Relaxed structures: P4/mmm MnPt(001) on F-43m AlAs(100)

2 cells of MnPt(001) on 2 of AlAs(100), with [100] along [001]; the film is strained by +0.3% and +0.3% in the plane and −0.3% along its normal. The learned potential PET-MAD placed the film on the substrate, for up to three pairs of terminations. DFT then relaxed up to 6 Å on each side of the interface, with the rest of the substrate held and the rest of the film rigid, and the same atoms of each slab alone.

The interface (14 Al, 14 As, 16 Mn and 16 Pt atoms), relaxed in r2SCAN+rVV10:
60
Lattice="4.0073 4.0073 0 -4.0073 4.0073 0 0 0 44.8" pbc="T T F"
As -2.002 3.728 6.821
As 2.004 4.293 6.823
Al 2.007 2.007 6.999
Al -4.006 4.005 8.292
Al 0 4.005 8.293
As 0.015 2 9.742
As -0.015 6.009 9.742
Al -2.004 2.004 11.155
Al 2.004 2.004 11.155
As -2.004 4.007 12.572
As 2.004 4.007 12.572
Al 0 0 13.989
Al 0 4.007 13.989
As 0 2.004 15.405
As 0 6.011 15.405
Al -2.004 2.004 16.822
Al 2.004 2.004 16.822
As -2.004 4.007 18.239
As 2.004 4.007 18.239
Al 0 -0.001 19.63
Al 0 4.007 19.63
As 0.246 2.003 20.983
As -0.244 6.011 20.984
Al -2.002 2.004 21.809
Al 0.314 2.003 23.482
As -2.002 3.854 23.539
As 2.005 4.16 23.539
Al -0.31 6.011 23.482
Mn -2.003 2.003 25.391
Mn -4.006 4.007 25.354
Mn 0.001 4.006 25.355
Mn -2.003 6.011 25.542
Pt -0.013 2.003 27.195
Pt -2.003 3.989 27.228
Pt 2.005 4.025 27.228
Pt 0.015 6.01 27.195
Mn -4.006 4.007 29.037
Mn 0.001 4.007 29.037
Mn -2.003 6.01 29.036
Mn -2.003 2.003 29.056
Pt 0.001 2.003 30.844
Pt -2.003 4.007 30.844
Pt 2.005 4.007 30.844
Pt 0.001 6.01 30.844
Mn -2.003 2.003 32.663
Mn -4.006 4.007 32.663
Mn 0.001 4.007 32.663
Mn -2.003 6.01 32.663
Pt 0.001 2.003 34.481
Pt -2.003 4.007 34.481
Pt 2.005 4.007 34.481
Pt 0.001 6.01 34.481
Mn -2.003 2.003 36.3
Mn -4.006 4.007 36.3
Mn 0.001 4.007 36.3
Mn -2.003 6.01 36.3
Pt 0.001 2.003 38.119
Pt -2.003 4.007 38.119
Pt 2.005 4.007 38.119
Pt 0.001 6.01 38.119

The strained slab of P4/mmm MnPt(001) alone (16 Mn and 16 Pt atoms), relaxed in r2SCAN+rVV10:
32
Lattice="4.0073 4.0073 0 -4.0073 4.0073 0 0 0 25.92" pbc="T T F"
Mn 0 4.006 6.632
Mn -2.003 6.01 6.632
Mn 2.004 6.01 6.632
Mn 0 8.013 6.632
Pt 0 2.002 8.391
Pt -2.003 4.006 8.391
Pt 2.004 4.006 8.391
Pt 0 6.01 8.391
Mn 0 4.006 10.243
Mn -2.003 6.01 10.243
Mn 2.004 6.01 10.243
Mn 0 8.013 10.243
Pt 0 2.002 12.051
Pt -2.003 4.006 12.051
Pt 2.004 4.006 12.051
Pt 0 6.01 12.051
Mn 0 4.006 13.869
Mn -2.003 6.01 13.869
Mn 2.004 6.01 13.869
Mn 0 8.013 13.869
Pt 0 2.002 15.688
Pt -2.003 4.006 15.688
Pt 2.004 4.006 15.688
Pt 0 6.01 15.688
Mn 0 4.006 17.507
Mn -2.003 6.01 17.507
Mn 2.004 6.01 17.507
Mn 0 8.013 17.507
Pt 0 2.002 19.325
Pt -2.003 4.006 19.325
Pt 2.004 4.006 19.325
Pt 0 6.01 19.325

The interface (14 Al, 14 As, 16 Mn and 16 Pt atoms), relaxed in r2SCAN+rVV10:
60
Lattice="4.0073 4.0073 0 -4.0073 4.0073 0 0 0 48" pbc="T T F"
As -2.001 3.984 7.209
Al -3.483 4.006 9.001
Al -0.526 4.009 9.005
As 0.004 2.005 10.317
As 0 6.012 10.32
Al 2.004 2.027 11.748
Al 2.005 5.987 11.746
As -2.004 4.007 13.158
As 2.004 4.007 13.158
Al 0 0 14.575
Al 0 4.007 14.575
As 0 2.004 15.991
As 0 6.011 15.991
Al -2.004 2.004 17.408
Al 2.004 2.004 17.408
As -2.004 4.007 18.825
As 2.004 4.007 18.825
Al 0 0 20.242
Al 0 4.007 20.242
As -0.033 2.004 21.661
As 0.041 6.011 21.66
Al -1.998 6.011 23
Al -2 2.004 23.16
As 2.004 3.911 24.519
As -2.003 4.104 24.519
Al -0.004 0.016 26.085
Al -0.004 3.994 26.085
As 1.963 6.011 26.773
Mn 0.02 2.004 28.225
Mn -0.092 6.011 28.236
Mn 1.968 3.959 28.29
Mn -2.039 4.057 28.289
Pt 1.967 2.004 30.04
Pt -0.037 4.007 30.062
Pt 3.971 4.009 30.062
Pt 1.968 6.012 30.079
Mn -0.035 2.004 31.895
Mn -2.039 4.01 31.899
Mn 1.968 4.006 31.899
Mn -0.036 6.012 31.894
Pt 1.969 2.005 33.695
Pt -0.035 4.008 33.695
Pt 3.972 4.008 33.695
Pt 1.969 6.012 33.695
Mn -0.035 2.005 35.514
Mn -2.039 4.008 35.514
Mn 1.969 4.008 35.514
Mn -0.035 6.012 35.514
Pt 1.969 2.005 37.332
Pt -0.035 4.008 37.332
Pt 3.972 4.008 37.332
Pt 1.969 6.012 37.332
Mn -0.035 2.005 39.151
Mn -2.039 4.008 39.151
Mn 1.969 4.008 39.151
Mn -0.035 6.012 39.151
Pt 1.969 2.005 40.97
Pt -0.035 4.008 40.97
Pt 3.972 4.008 40.97
Pt 1.969 6.012 40.97
